Relaxed structures: amorphous Co55P17B15Mo13

A learned potential made each cell by melting and quenching, and DFT then relaxed it at 0 K.

A cell of the glass, with its volume free (B15Co54Mo13P17), relaxed in r2SCAN:
99
Lattice="10.1904 0 0 0 10.1904 0 0 0 10.1904" pbc="T T T"
Co 8.352 8.531 0.052
B 0.217 2.172 0.408
Co 7.314 4.226 0.364
P 6.867 1.931 0.481
Co 9.624 4.031 0.554
Co 6.257 6.934 0.783
Mo 2.387 1.745 0.897
Co 9.8 0.355 1.032
Co 1.476 7.161 1.021
B 8.77 2.288 1.32
Mo 3.15 4.768 1.392
Co 8.537 6.115 1.526
Co 6.222 9.483 1.518
P 4.192 0.234 1.745
Mo 5.401 3.362 1.787
B 7.705 7.922 1.828
B 8.201 9.725 1.831
B 6.709 5.21 2.066
P 3.275 7.137 2.101
Co 9.727 8.291 2.176
Co 0.687 4.979 2.335
Co 0.205 2.42 2.49
Co 2.634 9.19 2.482
Co 7.307 1.423 2.611
P 1.121 0.38 2.817
Co 5.001 5.907 2.798
P 2.176 3.255 2.912
Mo 8.283 3.871 2.976
P 5.822 7.876 3.163
Co 3.303 1.371 3.42
Co 9.32 0.294 3.475
P 9.56 6.333 3.5
Co 7.633 8.855 3.536
Co 7.36 6.332 3.745
P 5.476 1.97 3.803
B 6.248 4.606 3.807
Co 1.311 7.521 3.821
Co 4.132 3.867 4.009
Co 5.356 9.99 3.987
Co 3.907 7.736 4.139
B 9.64 8.597 4.155
B 7.354 0.454 4.388
B 10.005 3.323 4.414
P 3.039 5.736 4.549
Co 0.896 1.565 4.673
Co 0.777 5.139 4.836
Co 8.545 1.951 5.025
Mo 2.708 9.663 5.008
Co 2.253 3.339 5.335
Mo 8.351 4.723 5.535
Co 6.286 8.155 5.546
Mo 5.329 5.816 5.563
Co 9.67 7.162 5.578
Co 8.45 9.505 5.563
Mo 6.217 3.214 5.723
Co 0.494 9.473 5.724
Mo 4.057 1.476 5.89
B 4.748 9.415 5.943
Mo 6.528 0.607 6.532
Co 0.027 3.175 6.471
P 1.467 7.614 6.489
Co 2.659 5.457 6.622
Co 3.736 7.783 6.647
Co 1.488 1.36 6.868
P 8.168 2.565 7.172
Co 9.364 0.742 7.296
Co 4.35 3.676 7.294
B 2.145 3.46 7.365
Mo 0.431 5.464 7.421
Co 8.296 6.581 7.394
P 7.844 8.719 7.39
Co 6.492 4.992 7.599
Co 2.162 9.499 7.662
P 4.303 5.832 7.925
B 4.941 1.705 7.995
Co 9.993 8.568 8.009
Co 4.442 9.929 7.956
Mo 5.928 7.532 8.204
Co 8.691 4.291 8.448
Co 6.481 2.786 8.547
Co 2.994 1.977 8.572
B 3.646 8.217 8.606
Co 1.923 7.168 8.682
Co 0.776 3.091 8.883
Mo 6.89 0.107 9
Co 2.795 4.577 9.004
Co 0.911 0.621 9.163
B 9.153 10.136 9.193
P 7.597 6.098 9.44
Co 8.741 1.94 9.487
Co 9.75 6.557 9.528
Co 5.147 4.807 9.724
P 5.108 8.817 9.986
Co 4.819 1.307 10.056
B 3.903 3.18 10.111
Co 3.865 6.874 10.13
P 0.528 8.747 10.113
Co 2.876 9.311 10.093
P 1.146 5.243 10.169

A cell of the glass, with its volume free (B15Co56Mo13P17), relaxed in r2SCAN:
101
Lattice="10.2743 0 0 0 10.2743 0 0 0 10.2743" pbc="T T T"
Mo 8.301 4.242 0.211
Co 4.689 7.12 0.232
Co 0.091 0.255 0.328
Co 8.14 1.436 0.378
Mo 9.933 7.925 0.559
B 3.999 9.154 0.647
B 6.268 1.027 0.668
Co 5.904 5.114 0.688
Co 2.313 8.094 0.687
Co 5.937 9.253 0.84
P 2.147 5.877 0.913
Co 10.144 2.782 1.264
B 8.733 9.904 1.315
B 4.814 3.678 1.551
Co 2.774 0.019 1.816
Co 6.671 2.806 1.909
B 5.967 7.201 1.855
Mo 2.768 2.769 2.031
Co 0.432 5.001 2.003
P 8.555 5.948 2.061
Co 7.82 8.256 2.072
Co 5.063 0.967 2.234
P 0.903 1.202 2.173
B 8.568 2.13 2.237
Co 3.887 5.326 2.211
Co 4.179 8.063 2.437
Co 7.427 0.425 2.568
P 1.563 8.714 2.667
Co 6.44 5.362 2.876
B 5.936 9.369 2.876
Co 9.93 9.781 2.89
Co 9.948 7.284 3.004
Co 8.657 3.959 3.054
Co 2.138 6.667 3.122
B 2.061 4.595 3.165
Co 4.914 3.494 3.549
B 4.577 6.381 3.685
P 3.919 1.612 3.916
Mo 0.56 3.062 3.921
Co 6.112 7.717 3.924
Co 4.443 9.759 4.179
Mo 1.828 0.646 4.306
Co 8.617 1.726 4.256
Co 8.368 8.78 4.334
P 6.94 3.523 4.367
Co 8.147 6.212 4.441
Co 0.416 5.481 4.515
Co 6.053 1.483 4.742
Co 3.351 5 4.71
B 6.46 9.652 4.723
Mo 0.971 8.241 4.985
Co 3.891 7.478 5.244
P 9.748 10.266 5.248
Mo 5.862 5.607 5.446
Co 8.781 4.034 5.596
Co 3.625 2.646 5.769
P 2.027 6.199 5.797
P 9.262 7.33 5.907
B 7.778 2.227 6.038
P 3.092 9.38 6.022
Co 7.718 0.22 6.192
Co 7.176 8.013 6.179
Co 0.902 3.918 6.379
P 1.802 1.934 6.523
Co 9.793 1.89 6.506
B 4.353 4.36 6.537
Co 5.272 9.403 6.522
Co 6.274 3.407 6.664
Co 1.098 10.14 6.747
P 5.237 1.448 6.769
B 5.406 7.266 6.819
Co 0.224 6.063 7.119
Mo 7.684 5.832 7.325
Co 2.195 7.764 7.256
Co 3.391 0.66 7.632
Co 2.69 5.061 7.612
B 7.623 9.283 7.778
Co 9.306 3.99 8.016
Co 7.803 2.023 8.053
Co 4.062 3.009 8.116
Co 9.378 0.1 8.178
Co 8.97 7.863 8.176
B 7.262 3.913 8.363
Mo 5.394 5.336 8.376
Co 6.225 8.034 8.475
Co 1.274 1.544 8.643
Mo 6.09 0.395 8.704
P 3.547 6.827 8.661
Co 3.873 8.945 8.925
Co 0.899 8.972 8.867
P 9.559 5.937 9.17
P 9.662 2.231 9.341
Co 1.364 6.635 9.254
Mo 5.912 2.978 9.8
Mo 1.002 4.167 9.768
P 2.84 2.564 9.857
Co 8.015 9.32 9.859
P 2.307 10.263 9.861
Co 3.642 4.562 10.139
Mo 7.449 6.835 10.246
Co 4.245 0.864 10.263

A cell of the glass, with its volume free (B15Co54Mo13P17), relaxed in r2SCAN:
99
Lattice="10.1833 0 0 0 10.1833 0 0 0 10.1833" pbc="T T T"
Co 2.71 9.665 0.041
Co 6.992 5.867 0.13
Mo 2.279 5.37 0.374
Co 0.103 6.485 0.367
Co 8.395 8.137 0.351
P 4.844 9.583 0.429
Mo 7.016 3.355 0.597
Co 0.466 8.949 0.723
Co 3.811 7.486 0.776
P 4.465 3.111 0.916
P 1.06 3.206 1.133
P 8.852 10.057 1.171
Co 2.858 1.6 1.286
Co 5.481 1.244 1.38
B 7.489 1.325 1.38
P 8.914 5.046 1.353
Co 4.966 5.214 1.375
Co 0.39 1.133 1.742
B 6.961 7.144 1.729
B 1.817 9.958 1.883
Mo 6.704 9.251 2.127
Co 1.737 7.635 2.153
Co 2.89 3.864 2.342
Co 9.289 3.183 2.432
Co 0.745 5.233 2.492
P 3.292 6.157 2.602
Mo 9.211 7.31 2.58
Mo 3.799 9.491 2.614
Co 7.194 5.363 2.672
Co 5.21 7.122 2.95
Co 8.495 0.771 3.125
Mo 6.764 2.589 3.131
Co 4.333 2.059 3.288
B 5.554 0.51 3.397
Co 0.463 9.403 3.387
Co 2.15 1.079 3.565
Mo 5.005 4.421 3.889
P 0.094 1.632 3.965
B 5.396 8.931 4.103
Co 7.086 7.63 4.16
Co 0.692 3.694 4.347
Co 2.545 5.212 4.386
Co 9.194 5.43 4.386
P 2.897 3.01 4.561
Mo 0.91 7.131 4.615
Co 3.476 7.897 4.711
Co 6.875 0.05 4.797
P 7.319 4.454 4.774
P 8.974 8.577 4.764
Co 8.546 2.644 4.976
Mo 4.135 0.424 5.177
Co 9.504 0.322 5.513
Co 1.787 9.589 5.459
Co 5.954 2.322 5.573
Co 4.844 6.154 5.562
Co 1.443 1.855 5.817
B 0.603 5.228 5.832
Co 7.374 6.509 6.083
Co 5.527 8.433 6.143
Co 3.826 3.916 6.318
B 9.497 6.443 6.286
B 2.102 7.846 6.406
Co 6.135 4.471 6.541
Co 2.466 5.975 6.469
P 7.724 1.214 6.557
B 3.474 9.037 6.605
Co 10.126 8.303 6.738
P 0.543 3.54 6.844
Co 8.802 4.615 6.809
Co 7.817 9.1 6.786
B 3.91 7.357 6.935
P 0.754 0.289 7.235
Co 5.78 0.37 7.259
P 4.648 2.25 7.391
Co 3.015 0.62 7.51
Co 9.506 1.961 7.554
Co 5.702 6.636 7.922
Co 0.577 6.123 8.079
B 6.459 8.563 8.095
Co 6.88 2.478 8.203
P 2.617 4.633 8.167
Co 1.833 8.674 8.203
Mo 8.364 7.118 8.327
P 7.188 4.811 8.363
Co 4.399 8.833 8.468
Co 3.283 6.664 8.707
Co 9.556 9.754 8.796
Co 1.006 3.513 9.026
Mo 4.891 4.252 8.977
B 0.153 7.895 9.123
P 2.178 1.639 9.303
Co 4.457 1.396 9.379
Co 9.072 4.652 9.368
Mo 7.074 0.219 9.57
B 4.934 6.339 9.817
B 0.771 0.489 9.971
Mo 9.149 2.061 10.005
B 1.929 7.62 9.998
Co 6.113 7.983 9.992

A cell of the glass, with its volume free (B15Co56Mo13P17), relaxed in r2SCAN:
101
Lattice="10.2684 0 0 0 10.2684 0 0 0 10.2684" pbc="T T T"
B 10.021 0.056 0.206
P 7.088 1.143 0.2
Co 0.831 1.889 0.266
Co 6.291 5.225 0.27
Co 1.343 8.801 0.323
Co 5.201 0.127 0.511
Co 2.79 0.542 0.529
Co 0.689 6.422 0.559
P 2.266 4.981 0.705
Co 5.506 7.497 0.722
Co 9.41 8.418 0.744
Co 8.503 6.258 0.862
Co 3.649 8.619 1.039
Mo 5.559 3.046 1.275
B 7.394 7.971 1.288
Co 2.956 3.018 1.357
P 7.862 4.301 1.461
Mo 8.929 2.18 1.576
Co 4.27 5.429 1.616
B 4.181 1.4 1.771
Co 8.145 10.029 1.762
Co 0.384 0.175 2.073
P 1.441 2.043 2.55
Co 2.295 6.87 2.476
P 2.071 9.15 2.462
Co 6.364 0.952 2.61
Mo 0.694 4.384 2.554
P 10.205 6.757 2.6
B 4.41 7.456 2.629
Mo 6.426 6.223 2.701
Co 6.153 8.753 2.806
Co 4.131 10.005 2.872
Co 8.498 7.968 3.002
Co 7.028 3.279 3.421
P 5.02 4.278 3.374
Co 8.611 5.437 3.531
P 9.195 3.311 3.849
Mo 4.327 2.097 3.878
Co 0.539 8.513 3.859
B 7.619 9.658 3.998
Co 1.945 0.503 4.094
Mo 9.253 0.82 4.053
Co 4.11 6.032 4.12
P 2.211 5.104 4.237
B 5.217 7.733 4.258
Co 1.946 2.956 4.624
Mo 3.086 8.322 4.613
Co 0.374 6.153 4.814
B 9.074 8.934 4.782
Co 6.464 0.828 4.937
Co 6.491 5.108 5.149
Mo 7.252 7.593 5.117
P 3.835 0.207 5.342
B 0.772 1.434 5.354
P 6.295 2.951 5.527
Co 4.086 4.127 5.731
P 8.639 5.625 5.695
Co 9.894 2.921 5.873
Co 0.375 9.799 5.996
P 1.142 7.781 6.052
Co 2.465 6.082 6.312
Mo 4.89 6.85 6.375
Co 5.371 9.272 6.361
P 1.584 3.98 6.546
Mo 8 9.748 6.522
Co 2.326 1.208 6.583
Co 4.884 1.655 6.707
Co 9.395 7.473 6.796
B 6.876 6.028 6.968
P 9.683 1.148 7.079
Co 7.472 1.996 7.126
Co 2.872 8.888 7.061
Co 10.016 5.042 7.266
Mo 5.851 4.102 7.671
B 3.835 5.184 7.706
Co 6.996 7.863 7.806
Co 3.241 3.079 7.879
P 8.685 3.54 7.985
B 3.318 6.989 8.066
Co 6.222 0.17 8.225
Co 0.674 2.737 8.172
Co 1.296 7.523 8.373
Co 3.767 0.396 8.535
Mo 1.114 0.03 8.574
Co 1.899 5.099 8.659
Co 7.841 5.561 8.691
Co 9.329 8.831 8.743
Co 5.299 6.297 8.77
Co 4.8 8.571 8.85
P 9.751 6.532 9.024
B 2.341 1.755 9.107
Co 8.911 1.109 9.159
Co 5.193 2.162 9.18
B 2.784 8.792 9.189
Co 7.433 3.147 9.688
B 2.035 3.358 9.699
Co 4.101 4.339 9.691
B 7.078 7.117 9.808
Co 7.217 9.157 9.902
Co 3.128 6.814 10.032
Mo 9.899 4.138 10.084
